Relaxed crystal structures

Bi3Ta12MoO36 (P1), relaxed in r2SCAN:
{"group": "P1", "cell": {"a": 9.223, "b": 9.631, "c": 10.066, "alpha": 65.92, "beta": 109.39, "gamma": 73.03}, "sites": [["Mo", "1a", 0.6771, 0.4146, 0.0238], ["Bi", "1a", 0.2213, 0.1516, 0.4109], ["Bi", "1a", 0.7322, 0.8815, 0.5602], ["Bi", "1a", 0.2162, 0.6537, 0.9115], ["Ta", "1a", 0.014, -0.0143, 0.0149], ["Ta", "1a", 0.5146, 0.2501, 0.7463], ["Ta", "1a", 0.9805, 0.5849, 0.1121], ["Ta", "1a", -0.0047, 0.9175, 0.384], ["Ta", "1a", 0.4868, 0.677, 0.6226], ["Ta", "1a", 0.4985, 0.8425, 0.8585], ["Ta", "1a", 0.0156, 0.4912, 0.5186], ["Ta", "1a", 0.5151, 0.7491, 0.2468], ["Ta", "1a", 0.9851, 0.0927, 0.6071], ["Ta", "1a", -0.0038, 0.407, 0.895], ["Ta", "1a", 0.4867, 0.1792, 0.1232], ["Ta", "1a", 0.4966, 0.3447, 0.3531], ["O", "1a", 0.7562, 0.6613, 0.3245], ["O", "1a", 0.2543, 0.8357, 0.1789], ["O", "1a", 0.7406, 0.6174, 0.0298], ["O", "1a", 0.2469, 0.8696, 0.4712], ["O", "1a", 0.7428, 0.4923, 0.8272], ["O", "1a", 0.2477, 0.0008, 0.6882], ["O", "1a", 0.4449, 0.7579, 0.0363], ["O", "1a", 0.559, 0.7518, 0.461], ["O", "1a", 0.9429, 0.5453, 0.6631], ["O", "1a", 0.0546, 0.9396, 0.8445], ["O", "1a", 0.4524, 0.6376, 0.8276], ["O", "1a", 0.5411, 0.858, 0.6721], ["O", "1a", 0.9593, 0.6494, 0.8834], ["O", "1a", 0.0296, 0.8504, 0.62], ["O", "1a", 0.4503, 0.4986, 0.6227], ["O", "1a", 0.5514, 0.0073, 0.8721], ["O", "1a", 0.9453, 0.8, 0.0719], ["O", "1a", 0.0515, 0.6941, 0.4342], ["O", "1a", 0.7549, 0.1581, 0.8237], ["O", "1a", 0.2559, 0.3365, 0.6841], ["O", "1a", 0.744, 0.1364, 0.525], ["O", "1a", 0.2441, 0.3692, 0.9697], ["O", "1a", 0.7458, 0.9986, 0.3126], ["O", "1a", 0.2442, 0.5027, 0.1859], ["O", "1a", 0.4483, 0.2584, 0.5367], ["O", "1a", 0.5647, 0.2644, 0.962], ["O", "1a", 0.9476, 0.0436, 0.1587], ["O", "1a", 0.058, 0.4386, 0.3502], ["O", "1a", 0.4634, 0.1419, 0.326], ["O", "1a", 0.5453, 0.3685, 0.1638], ["O", "1a", 0.9648, 0.1498, 0.382], ["O", "1a", 0.0426, 0.3451, 0.1257], ["O", "1a", 0.4519, 0.9998, 0.124], ["O", "1a", 0.5502, 0.5093, 0.3678], ["O", "1a", 0.9497, 0.3041, 0.5746], ["O", "1a", 0.0492, 0.1914, 0.9303]]}

Bi3OsTa12O36 (Cm), relaxed in r2SCAN:
{"group": "Cm", "cell": {"a": 10.696, "b": 15.015, "c": 9.666, "beta": 121.2}, "sites": [["Bi", "2a", 0, 0, 0], ["Bi", "4b", 0.0988, 0.2573, 0.1229], ["Os", "2a", 0.5048, 0, 0.0068], ["Ta", "4b", 0.1847, 0.3727, 0.8605], ["Ta", "4b", 0.1901, 0.1275, 0.8639], ["Ta", "4b", 0.3008, 0.1247, 0.5645], ["Ta", "4b", 0.3007, 0.3749, 0.5612], ["Ta", "4b", 0.4123, 0.1206, 0.2612], ["Ta", "4b", 0.4145, 0.3781, 0.2607], ["O", "2a", 0.2456, 0, 0.5437], ["O", "2a", 0.2578, 0, 0.879], ["O", "2a", 0.4606, 0, 0.2218], ["O", "2a", 0.7391, 0, 0.8709], ["O", "2a", 0.747, 0, 0.5466], ["O", "2a", 0.9542, 0, 0.2203], ["O", "4b", 0.1157, 0.153, 0.3537], ["O", "4b", 0.117, 0.3451, 0.3512], ["O", "4b", 0.1481, 0.2496, 0.9035], ["O", "4b", 0.1897, 0.3978, 0.092], ["O", "4b", 0.2012, 0.1515, 0.6839], ["O", "4b", 0.2023, 0.1028, 0.092], ["O", "4b", 0.2023, 0.3496, 0.6846], ["O", "4b", 0.3554, 0.2499, 0.5807], ["O", "4b", 0.36, 0.2502, 0.2471], ["O", "4b", 0.3964, 0.4006, 0.4374], ["O", "4b", 0.3975, 0.3572, 0.0313], ["O", "4b", 0.3981, 0.0992, 0.4394], ["O", "4b", 0.4065, 0.1431, 0.0317], ["O", "4b", 0.4822, 0.0954, 0.7748], ["O", "4b", 0.4875, 0.4053, 0.7724]]}

Bi3PdTa12O36 (P1), relaxed in r2SCAN:
{"group": "P1", "cell": {"a": 9.239, "b": 9.693, "c": 10.071, "alpha": 65.44, "beta": 109.1, "gamma": 72.75}, "sites": [["Pd", "1a", 0.7443, 0.3965, 0.0702], ["Bi", "1a", 0.2258, 0.147, 0.4143], ["Bi", "1a", 0.7401, 0.8732, 0.5676], ["Bi", "1a", 0.2606, 0.6289, 0.931], ["Ta", "1a", 0.0144, -0.0053, 0.0112], ["Ta", "1a", 0.5161, 0.2485, 0.7533], ["Ta", "1a", 0.9908, 0.5941, 0.1069], ["Ta", "1a", 0.0006, 0.9139, 0.3861], ["Ta", "1a", 0.4924, 0.6692, 0.6319], ["Ta", "1a", 0.5043, 0.8392, 0.8613], ["Ta", "1a", 0.0145, 0.4897, 0.5097], ["Ta", "1a", 0.5132, 0.7461, 0.2503], ["Ta", "1a", 0.9916, 0.0865, 0.6125], ["Ta", "1a", 0.002, 0.413, 0.8888], ["Ta", "1a", 0.4961, 0.1697, 0.1294], ["Ta", "1a", 0.505, 0.333, 0.3655], ["O", "1a", 0.7531, 0.6611, 0.3218], ["O", "1a", 0.2543, 0.8361, 0.1806], ["O", "1a", 0.7483, 0.6339, 0.0334], ["O", "1a", 0.25, 0.8675, 0.4759], ["O", "1a", 0.7484, 0.495, 0.8239], ["O", "1a", 0.2487, 0.0022, 0.682], ["O", "1a", 0.4414, 0.7558, 0.0349], ["O", "1a", 0.5613, 0.7439, 0.466], ["O", "1a", 0.9421, 0.5483, 0.6577], ["O", "1a", 0.0593, 0.9462, 0.8452], ["O", "1a", 0.4716, 0.6275, 0.8423], ["O", "1a", 0.5405, 0.8595, 0.6705], ["O", "1a", 0.9612, 0.6476, 0.883], ["O", "1a", 0.0352, 0.8549, 0.617], ["O", "1a", 0.4484, 0.4985, 0.6247], ["O", "1a", 0.5527, 0.0054, 0.8701], ["O", "1a", 0.9489, 0.8063, 0.0699], ["O", "1a", 0.0497, 0.6951, 0.4307], ["O", "1a", 0.7547, 0.1612, 0.82], ["O", "1a", 0.2532, 0.3365, 0.679], ["O", "1a", 0.7489, 0.1304, 0.5289], ["O", "1a", 0.248, 0.3686, 0.9756], ["O", "1a", 0.749, 0.9959, 0.3152], ["O", "1a", 0.2496, 0.4995, 0.1833], ["O", "1a", 0.4451, 0.2571, 0.5363], ["O", "1a", 0.5563, 0.2459, 0.9591], ["O", "1a", 0.9485, 0.0462, 0.1576], ["O", "1a", 0.061, 0.4423, 0.3458], ["O", "1a", 0.4681, 0.1381, 0.3321], ["O", "1a", 0.541, 0.369, 0.1598], ["O", "1a", 0.9589, 0.1587, 0.371], ["O", "1a", 0.0222, 0.3492, 0.1207], ["O", "1a", 0.4516, 0.996, 0.1292], ["O", "1a", 0.5502, 0.5052, 0.3683], ["O", "1a", 0.9508, 0.3032, 0.5703], ["O", "1a", 0.0536, 0.1953, 0.9299]]}

Bi3Ta13O36 (P1), relaxed in r2SCAN:
{"group": "P1", "cell": {"a": 9.179, "b": 9.677, "c": 10.04, "alpha": 65.26, "beta": 109.21, "gamma": 73.27}, "sites": [["Ta", "1a", 0.6771, 0.4146, 0.0238], ["Bi", "1a", 0.1806, 0.1595, 0.3808], ["Bi", "1a", 0.683, 0.8907, 0.5298], ["Bi", "1a", 0.1817, 0.6642, 0.8815], ["Ta", "1a", -0.0314, 0.0041, -0.021], ["Ta", "1a", 0.4705, 0.2639, 0.7185], ["Ta", "1a", 0.9407, 0.6029, 0.0806], ["Ta", "1a", -0.0493, 0.9283, 0.352], ["Ta", "1a", 0.4412, 0.6856, 0.5991], ["Ta", "1a", 0.4546, 0.8571, 0.8283], ["Ta", "1a", -0.0299, 0.5029, 0.4847], ["Ta", "1a", 0.4679, 0.7655, 0.217], ["Ta", "1a", 0.9392, 0.1062, 0.5722], ["Ta", "1a", -0.0481, 0.4234, 0.861], ["Ta", "1a", 0.4473, 0.1926, 0.0908], ["Ta", "1a", 0.4566, 0.3536, 0.3262], ["O", "1a", 0.7097, 0.6759, 0.2924], ["O", "1a", 0.2087, 0.8498, 0.1485], ["O", "1a", 0.6971, 0.6414, -0.0021], ["O", "1a", 0.2005, 0.8867, 0.4406], ["O", "1a", 0.6966, 0.5116, 0.7926], ["O", "1a", 0.2004, 0.0201, 0.6467], ["O", "1a", 0.394, 0.777, 0.0016], ["O", "1a", 0.5125, 0.7652, 0.4318], ["O", "1a", 0.8955, 0.5602, 0.6291], ["O", "1a", 0.0124, 0.9547, 0.8111], ["O", "1a", 0.4244, 0.6422, 0.8099], ["O", "1a", 0.4911, 0.8791, 0.6352], ["O", "1a", 0.9182, 0.6606, 0.8531], ["O", "1a", -0.0107, 0.8663, 0.5871], ["O", "1a", 0.4003, 0.5147, 0.5886], ["O", "1a", 0.5074, 0.0211, 0.8414], ["O", "1a", 0.9006, 0.8169, 0.0386], ["O", "1a", 0.0073, 0.7068, 0.402], ["O", "1a", 0.7099, 0.1753, 0.7868], ["O", "1a", 0.2108, 0.3492, 0.6555], ["O", "1a", 0.6996, 0.1467, 0.4957], ["O", "1a", 0.2001, 0.3825, 0.9431], ["O", "1a", 0.7013, 1.0083, 0.2823], ["O", "1a", 0.2005, 0.5102, 0.153], ["O", "1a", 0.4014, 0.2734, 0.5046], ["O", "1a", 0.5258, 0.2746, 0.931], ["O", "1a", 0.9022, 0.0564, 0.1247], ["O", "1a", 0.0143, 0.4541, 0.319], ["O", "1a", 0.4203, 0.1541, 0.2958], ["O", "1a", 0.5089, 0.38, 0.132], ["O", "1a", 0.9034, 0.1761, 0.3332], ["O", "1a", -0.0384, 0.3651, 0.0867], ["O", "1a", 0.407, 1.0153, 0.0919], ["O", "1a", 0.5029, 0.5236, 0.3333], ["O", "1a", 0.9031, 0.3171, 0.541], ["O", "1a", 0.0062, 0.2074, 0.8982]]}

Bi3PdTa12O36 (P1), relaxed in HSEsol:
{"group": "P1", "cell": {"a": 9.091, "b": 9.555, "c": 10.009, "alpha": 65.81, "beta": 109.24, "gamma": 73.48}, "sites": [["Pd", "1a", 0.6633, 0.4229, 0.0108], ["Bi", "1a", 0.2223, 0.1524, 0.413], ["Bi", "1a", 0.7329, 0.8812, 0.5595], ["Bi", "1a", 0.2141, 0.655, 0.9097], ["Ta", "1a", 0.0135, -0.0187, 0.0159], ["Ta", "1a", 0.5148, 0.2515, 0.7434], ["Ta", "1a", 0.9789, 0.5782, 0.1136], ["Ta", "1a", -0.0045, 0.9188, 0.3847], ["Ta", "1a", 0.483, 0.6806, 0.621], ["Ta", "1a", 0.4973, 0.8424, 0.8576], ["Ta", "1a", 0.015, 0.4903, 0.5204], ["Ta", "1a", 0.5152, 0.7505, 0.2464], ["Ta", "1a", 0.9861, 0.0908, 0.6097], ["Ta", "1a", -0.003, 0.4033, 0.899], ["Ta", "1a", 0.4886, 0.1806, 0.123], ["Ta", "1a", 0.497, 0.3453, 0.3504], ["O", "1a", 0.7586, 0.6603, 0.3265], ["O", "1a", 0.2551, 0.8343, 0.1783], ["O", "1a", 0.7357, 0.6095, 0.0295], ["O", "1a", 0.2467, 0.8745, 0.4649], ["O", "1a", 0.7375, 0.4874, 0.8352], ["O", "1a", 0.2486, 0.0043, 0.6886], ["O", "1a", 0.4447, 0.7593, 0.036], ["O", "1a", 0.5601, 0.7525, 0.4612], ["O", "1a", 0.9403, 0.5404, 0.6668], ["O", "1a", 0.056, 0.9349, 0.846], ["O", "1a", 0.4286, 0.6601, 0.8088], ["O", "1a", 0.5452, 0.8571, 0.6727], ["O", "1a", 0.9586, 0.6443, 0.885], ["O", "1a", 0.0283, 0.8487, 0.6229], ["O", "1a", 0.451, 0.4994, 0.6215], ["O", "1a", 0.5507, 0.0091, 0.8698], ["O", "1a", 0.9436, 0.7948, 0.0704], ["O", "1a", 0.0537, 0.6922, 0.4423], ["O", "1a", 0.7569, 0.1549, 0.8238], ["O", "1a", 0.2571, 0.336, 0.6841], ["O", "1a", 0.7427, 0.1366, 0.523], ["O", "1a", 0.2441, 0.3661, 0.9706], ["O", "1a", 0.7456, 1.0001, 0.3128], ["O", "1a", 0.2442, 0.4988, 0.187], ["O", "1a", 0.4489, 0.2612, 0.5341], ["O", "1a", 0.5671, 0.2698, 0.96], ["O", "1a", 0.9482, 0.0338, 0.1608], ["O", "1a", 0.0568, 0.4364, 0.3518], ["O", "1a", 0.464, 0.1444, 0.3232], ["O", "1a", 0.5477, 0.3708, 0.1579], ["O", "1a", 0.9737, 0.1413, 0.3915], ["O", "1a", 0.0454, 0.3412, 0.1293], ["O", "1a", 0.4554, 0.9997, 0.1236], ["O", "1a", 0.5503, 0.5105, 0.3652], ["O", "1a", 0.9489, 0.3026, 0.5773], ["O", "1a", 0.0483, 0.1884, 0.9332]]}

Bi3Ta12WO36 (P1), relaxed in r2SCAN:
{"group": "P1", "cell": {"a": 9.225, "b": 9.637, "c": 10.066, "alpha": 65.94, "beta": 109.42, "gamma": 73.03}, "sites": [["W", "1a", 0.6742, 0.4164, 0.0233], ["Bi", "1a", 0.2218, 0.151, 0.411], ["Bi", "1a", 0.7319, 0.8813, 0.5605], ["Bi", "1a", 0.214, 0.6554, 0.9106], ["Ta", "1a", 0.0138, -0.0145, 0.0148], ["Ta", "1a", 0.5144, 0.2503, 0.7458], ["Ta", "1a", 0.9805, 0.5844, 0.1124], ["Ta", "1a", -0.0047, 0.9172, 0.384], ["Ta", "1a", 0.487, 0.6767, 0.6233], ["Ta", "1a", 0.4979, 0.8435, 0.8582], ["Ta", "1a", 0.0155, 0.4911, 0.5187], ["Ta", "1a", 0.5152, 0.7488, 0.2473], ["Ta", "1a", 0.9844, 0.0933, 0.6061], ["Ta", "1a", -0.0033, 0.4065, 0.8954], ["Ta", "1a", 0.4867, 0.1786, 0.1233], ["Ta", "1a", 0.4964, 0.3451, 0.3524], ["O", "1a", 0.7563, 0.6614, 0.3248], ["O", "1a", 0.2543, 0.8355, 0.1786], ["O", "1a", 0.7405, 0.6159, 0.0291], ["O", "1a", 0.247, 0.8696, 0.4713], ["O", "1a", 0.7432, 0.4932, 0.8288], ["O", "1a", 0.2475, 0.0016, 0.6879], ["O", "1a", 0.4453, 0.7585, 0.0364], ["O", "1a", 0.5589, 0.7519, 0.4613], ["O", "1a", 0.9428, 0.5449, 0.6634], ["O", "1a", 0.0544, 0.9398, 0.8439], ["O", "1a", 0.451, 0.6399, 0.8265], ["O", "1a", 0.541, 0.8588, 0.6718], ["O", "1a", 0.9593, 0.65, 0.8828], ["O", "1a", 0.0294, 0.8509, 0.6198], ["O", "1a", 0.4507, 0.4985, 0.6229], ["O", "1a", 0.5514, 0.0076, 0.8724], ["O", "1a", 0.945, 0.7998, 0.0713], ["O", "1a", 0.0517, 0.6937, 0.4347], ["O", "1a", 0.7548, 0.1579, 0.8238], ["O", "1a", 0.2561, 0.3365, 0.6843], ["O", "1a", 0.7439, 0.1364, 0.525], ["O", "1a", 0.2444, 0.3689, 0.9697], ["O", "1a", 0.7459, 0.9982, 0.3126], ["O", "1a", 0.244, 0.5033, 0.1857], ["O", "1a", 0.4484, 0.2588, 0.5364], ["O", "1a", 0.5649, 0.2654, 0.9624], ["O", "1a", 0.9482, 0.0423, 0.1591], ["O", "1a", 0.0577, 0.4389, 0.3502], ["O", "1a", 0.4634, 0.1423, 0.3257], ["O", "1a", 0.547, 0.3678, 0.1644], ["O", "1a", 0.9642, 0.1502, 0.381], ["O", "1a", 0.045, 0.3454, 0.1262], ["O", "1a", 0.4517, 0.9997, 0.124], ["O", "1a", 0.5505, 0.5092, 0.3677], ["O", "1a", 0.9496, 0.3042, 0.5743], ["O", "1a", 0.0485, 0.1914, 0.9302]]}

Bi3PtTa12O36 (P1), relaxed in r2SCAN:
{"group": "P1", "cell": {"a": 9.262, "b": 9.723, "c": 10.141, "alpha": 65.16, "beta": 109.21, "gamma": 72.82}, "sites": [["Pt", "1a", 0.7455, 0.3895, 0.1173], ["Bi", "1a", 0.2203, 0.1414, 0.4147], ["Bi", "1a", 0.7227, 0.8721, 0.5595], ["Bi", "1a", 0.2479, 0.6229, 0.9316], ["Ta", "1a", 0.0119, -0.0042, 0.015], ["Ta", "1a", 0.5154, 0.248, 0.7547], ["Ta", "1a", 0.9892, 0.5932, 0.1103], ["Ta", "1a", -0.0007, 0.9061, 0.3892], ["Ta", "1a", 0.494, 0.6672, 0.637], ["Ta", "1a", 0.5003, 0.8395, 0.8613], ["Ta", "1a", 0.0138, 0.4846, 0.5143], ["Ta", "1a", 0.5102, 0.7466, 0.2505], ["Ta", "1a", 0.9893, 0.0805, 0.6192], ["Ta", "1a", -0.0054, 0.4165, 0.8879], ["Ta", "1a", 0.4951, 0.1668, 0.1276], ["Ta", "1a", 0.505, 0.3307, 0.37], ["O", "1a", 0.7518, 0.659, 0.3275], ["O", "1a", 0.2529, 0.8344, 0.1798], ["O", "1a", 0.7466, 0.6475, 0.0371], ["O", "1a", 0.2449, 0.869, 0.4795], ["O", "1a", 0.7469, 0.5216, 0.781], ["O", "1a", 0.2427, 0.0046, 0.6741], ["O", "1a", 0.4386, 0.7633, 0.0325], ["O", "1a", 0.5446, 0.7617, 0.4533], ["O", "1a", 0.9582, 0.5431, 0.6624], ["O", "1a", 0.0579, 0.9465, 0.8472], ["O", "1a", 0.5103, 0.6065, 0.8645], ["O", "1a", 0.5295, 0.8695, 0.6624], ["O", "1a", 0.9706, 0.6451, 0.8882], ["O", "1a", 0.0343, 0.8603, 0.6137], ["O", "1a", 0.4466, 0.4993, 0.6284], ["O", "1a", 0.5497, 0.0068, 0.8647], ["O", "1a", 0.9514, 0.8048, 0.0711], ["O", "1a", 0.0504, 0.6915, 0.4299], ["O", "1a", 0.7545, 0.1617, 0.821], ["O", "1a", 0.2546, 0.3325, 0.6774], ["O", "1a", 0.7473, 0.1293, 0.5291], ["O", "1a", 0.2499, 0.3682, 0.9816], ["O", "1a", 0.747, 0.992, 0.3159], ["O", "1a", 0.2517, 0.4966, 0.1813], ["O", "1a", 0.4452, 0.2602, 0.536], ["O", "1a", 0.5519, 0.2411, 0.958], ["O", "1a", 0.9501, 0.0382, 0.1628], ["O", "1a", 0.0627, 0.4415, 0.3463], ["O", "1a", 0.4697, 0.1388, 0.3314], ["O", "1a", 0.5499, 0.3682, 0.1607], ["O", "1a", 0.9432, 0.1723, 0.3581], ["O", "1a", -0.0175, 0.3656, 0.1062], ["O", "1a", 0.4481, 0.998, 0.1244], ["O", "1a", 0.5488, 0.5052, 0.3669], ["O", "1a", 0.9508, 0.3, 0.5704], ["O", "1a", 0.0537, 0.1947, 0.9377]]}

AgBi3Ta12O36 (P1), relaxed in r2SCAN:
{"group": "P1", "cell": {"a": 9.356, "b": 9.711, "c": 10.142, "alpha": 65.46, "beta": 109.48, "gamma": 72.15}, "sites": [["Ag", "1a", 0.7116, 0.4082, 0.1097], ["Bi", "1a", 0.2486, 0.1324, 0.4225], ["Bi", "1a", 0.7667, 0.8576, 0.5778], ["Bi", "1a", 0.2389, 0.6329, 0.9243], ["Ta", "1a", 0.0086, -0.0061, 0.0052], ["Ta", "1a", 0.5124, 0.2481, 0.7591], ["Ta", "1a", 0.9965, 0.586, 0.1135], ["Ta", "1a", -0.0012, 0.9193, 0.3784], ["Ta", "1a", 0.5038, 0.664, 0.6391], ["Ta", "1a", 0.5029, 0.8364, 0.8647], ["Ta", "1a", 0.0104, 0.4975, 0.5102], ["Ta", "1a", 0.5093, 0.7414, 0.2528], ["Ta", "1a", 0.9893, 0.0935, 0.6074], ["Ta", "1a", 0.005, 0.4071, 0.8973], ["Ta", "1a", 0.4922, 0.1638, 0.1322], ["Ta", "1a", 0.5033, 0.3272, 0.3746], ["O", "1a", 0.7498, 0.6612, 0.3245], ["O", "1a", 0.2514, 0.8332, 0.1741], ["O", "1a", 0.7543, 0.6353, 0.0239], ["O", "1a", 0.2462, 0.8677, 0.4813], ["O", "1a", 0.7544, 0.5112, 0.8065], ["O", "1a", 0.2446, -0.0025, 0.6828], ["O", "1a", 0.4488, 0.7528, 0.0397], ["O", "1a", 0.5476, 0.7427, 0.4607], ["O", "1a", 0.9486, 0.5569, 0.6574], ["O", "1a", 0.055, 0.9501, 0.8394], ["O", "1a", 0.4911, 0.6109, 0.8654], ["O", "1a", 0.5259, 0.8642, 0.6655], ["O", "1a", 0.9682, 0.6575, 0.8764], ["O", "1a", 0.0289, 0.8559, 0.6138], ["O", "1a", 0.4491, 0.4968, 0.6362], ["O", "1a", 0.5492, 0.0041, 0.8687], ["O", "1a", 0.951, 0.8048, 0.0669], ["O", "1a", 0.0468, 0.7001, 0.4252], ["O", "1a", 0.7494, 0.1614, 0.8177], ["O", "1a", 0.2517, 0.3376, 0.6767], ["O", "1a", 0.7498, 0.1281, 0.5309], ["O", "1a", 0.2501, 0.3739, 0.966], ["O", "1a", 0.7488, 0.9927, 0.3169], ["O", "1a", 0.2526, 0.5078, 0.1803], ["O", "1a", 0.4397, 0.2543, 0.5376], ["O", "1a", 0.555, 0.2319, 0.9654], ["O", "1a", 0.9494, 0.0445, 0.1546], ["O", "1a", 0.0584, 0.45, 0.3443], ["O", "1a", 0.4587, 0.1429, 0.3299], ["O", "1a", 0.5386, 0.3538, 0.1697], ["O", "1a", 0.9381, 0.1738, 0.3588], ["O", "1a", 0.0546, 0.351, 0.1223], ["O", "1a", 0.4445, 0.9938, 0.1329], ["O", "1a", 0.5546, 0.4974, 0.373], ["O", "1a", 0.9513, 0.3068, 0.5697], ["O", "1a", 0.0501, 0.1952, 0.9281]]}

Bi3Ta12NbO36 (P1), relaxed in r2SCAN:
{"group": "P1", "cell": {"a": 9.252, "b": 9.678, "c": 10.039, "alpha": 65.39, "beta": 108.87, "gamma": 72.31}, "sites": [["Nb", "1a", 0.7703, 0.3773, 0.0811], ["Bi", "1a", 0.2666, 0.1289, 0.4334], ["Bi", "1a", 0.7695, 0.8559, 0.5823], ["Bi", "1a", 0.2724, 0.6223, 0.937], ["Ta", "1a", -0.0174, 0.0147, -0.0158], ["Ta", "1a", 0.4847, 0.2551, 0.7469], ["Ta", "1a", 0.9981, 0.592, 0.1098], ["Ta", "1a", 0.0063, 0.9188, 0.3811], ["Ta", "1a", 0.501, 0.6581, 0.6439], ["Ta", "1a", 0.5119, 0.8273, 0.874], ["Ta", "1a", -0.0146, 0.5131, 0.486], ["Ta", "1a", 0.4835, 0.7542, 0.2498], ["Ta", "1a", 0.9964, 0.0908, 0.606], ["Ta", "1a", 0.0111, 0.4083, 0.8936], ["Ta", "1a", 0.5015, 0.1612, 0.1373], ["Ta", "1a", 0.5128, 0.327, 0.3698], ["O", "1a", 0.7444, 0.6657, 0.3188], ["O", "1a", 0.2437, 0.8406, 0.1793], ["O", "1a", 0.7546, 0.6239, 0.0377], ["O", "1a", 0.2532, 0.8642, 0.4787], ["O", "1a", 0.7551, 0.4892, 0.8307], ["O", "1a", 0.2522, -0.0057, 0.6875], ["O", "1a", 0.4387, 0.7501, 0.0392], ["O", "1a", 0.5577, 0.738, 0.4687], ["O", "1a", 0.9399, 0.5583, 0.6554], ["O", "1a", 0.0525, 0.9543, 0.8395], ["O", "1a", 0.4877, 0.6117, 0.8574], ["O", "1a", 0.5356, 0.8601, 0.6713], ["O", "1a", 0.9613, 0.6508, 0.8803], ["O", "1a", 0.033, 0.8546, 0.6133], ["O", "1a", 0.4467, 0.4958, 0.6276], ["O", "1a", 0.5519, 0.0007, 0.874], ["O", "1a", 0.9464, 0.8088, 0.0693], ["O", "1a", 0.0469, 0.7013, 0.4233], ["O", "1a", 0.7435, 0.1663, 0.8131], ["O", "1a", 0.2449, 0.3398, 0.6766], ["O", "1a", 0.7529, 0.1282, 0.5315], ["O", "1a", 0.252, 0.3677, 0.976], ["O", "1a", 0.7516, 0.992, 0.3169], ["O", "1a", 0.2525, 0.5015, 0.1833], ["O", "1a", 0.4403, 0.2492, 0.5354], ["O", "1a", 0.5517, 0.2416, 0.9594], ["O", "1a", 0.932, 0.0704, 0.1449], ["O", "1a", 0.0592, 0.4505, 0.3442], ["O", "1a", 0.4632, 0.1375, 0.3333], ["O", "1a", 0.5471, 0.3624, 0.1658], ["O", "1a", 0.9481, 0.1664, 0.3624], ["O", "1a", 0.0286, 0.3486, 0.1208], ["O", "1a", 0.4473, 0.9949, 0.1307], ["O", "1a", 0.55, 0.502, 0.3734], ["O", "1a", 0.95, 0.307, 0.5673], ["O", "1a", 0.0525, 0.1959, 0.9254]]}

Bi3RuTa12O36 (P1), relaxed in r2SCAN:
{"group": "P1", "cell": {"a": 9.224, "b": 9.631, "c": 10.03, "alpha": 65.75, "beta": 109.22, "gamma": 72.58}, "sites": [["Ru", "1a", 0.7516, 0.3644, 0.0746], ["Bi", "1a", 0.236, 0.1434, 0.4179], ["Bi", "1a", 0.753, 0.8624, 0.5758], ["Bi", "1a", 0.2685, 0.6271, 0.9344], ["Ta", "1a", -0.0133, 0.0102, -0.0089], ["Ta", "1a", 0.4883, 0.2562, 0.7483], ["Ta", "1a", 0.9919, 0.5906, 0.1083], ["Ta", "1a", 0.0055, 0.9136, 0.3862], ["Ta", "1a", 0.4969, 0.6639, 0.6385], ["Ta", "1a", 0.5113, 0.8304, 0.8693], ["Ta", "1a", -0.0119, 0.5076, 0.4914], ["Ta", "1a", 0.487, 0.7549, 0.2471], ["Ta", "1a", 0.9954, 0.0873, 0.6116], ["Ta", "1a", 0.0067, 0.4093, 0.8923], ["Ta", "1a", 0.4974, 0.1667, 0.134], ["Ta", "1a", 0.5073, 0.3306, 0.3694], ["O", "1a", 0.7478, 0.6648, 0.32], ["O", "1a", 0.2469, 0.8395, 0.1811], ["O", "1a", 0.751, 0.6199, 0.0379], ["O", "1a", 0.2514, 0.8686, 0.4736], ["O", "1a", 0.7509, 0.485, 0.8277], ["O", "1a", 0.2514, -0.0018, 0.6869], ["O", "1a", 0.4388, 0.7525, 0.0371], ["O", "1a", 0.559, 0.7449, 0.4661], ["O", "1a", 0.9392, 0.5557, 0.656], ["O", "1a", 0.0544, 0.949, 0.8438], ["O", "1a", 0.4681, 0.6268, 0.8415], ["O", "1a", 0.5447, 0.855, 0.6761], ["O", "1a", 0.9556, 0.6499, 0.8806], ["O", "1a", 0.0348, 0.8541, 0.6146], ["O", "1a", 0.4456, 0.4983, 0.6239], ["O", "1a", 0.5533, 0.0026, 0.8759], ["O", "1a", 0.9466, 0.8059, 0.0723], ["O", "1a", 0.0509, 0.6963, 0.4264], ["O", "1a", 0.7473, 0.1642, 0.8184], ["O", "1a", 0.2483, 0.3387, 0.6818], ["O", "1a", 0.7507, 0.13, 0.5297], ["O", "1a", 0.2501, 0.369, 0.9728], ["O", "1a", 0.7507, 0.9951, 0.3143], ["O", "1a", 0.25, 0.4995, 0.186], ["O", "1a", 0.4436, 0.2539, 0.539], ["O", "1a", 0.5607, 0.2537, 0.9624], ["O", "1a", 0.9367, 0.067, 0.15], ["O", "1a", 0.0596, 0.4427, 0.3471], ["O", "1a", 0.4649, 0.1393, 0.3305], ["O", "1a", 0.5438, 0.3685, 0.1634], ["O", "1a", 0.9568, 0.1624, 0.3692], ["O", "1a", 0.0342, 0.3445, 0.1233], ["O", "1a", 0.449, 0.9972, 0.1261], ["O", "1a", 0.5505, 0.5047, 0.3722], ["O", "1a", 0.9495, 0.305, 0.5716], ["O", "1a", 0.054, 0.1937, 0.9277]]}
